Relaxed crystal structures

Sn2O3 (P21/c), relaxed in r2SCAN:
{"group": "P2_1/c", "cell": {"a": 11.333, "b": 4.845, "c": 5.763, "beta": 103.11}, "sites": [["Sn", "4e", 0.1189, 0.0024, 0.8952], ["Sn", "4e", 0.3602, -0.0002, 0.6757], ["O", "4e", 0.0482, 0.6931, 0.6546], ["O", "4e", 0.1919, 0.3025, 0.1419], ["O", "4e", 0.289, 0.6793, 0.449]]}

Pb2SnO4 (Pbam), relaxed in r2SCAN:
{"group": "Pbam", "cell": {"a": 8.863, "b": 8.757, "c": 6.354}, "sites": [["Pb", "4g", 0.1447, 0.1599, 0], ["Pb", "4h", 0.837, 0.1409, 0.5], ["Sn", "4f", 0, 0.5, 0.2499], ["O", "8i", 0.3353, 0.8347, 0.25], ["O", "4g", 0.0954, 0.6242, 0], ["O", "4h", 0.3777, 0.0968, 0.5]]}
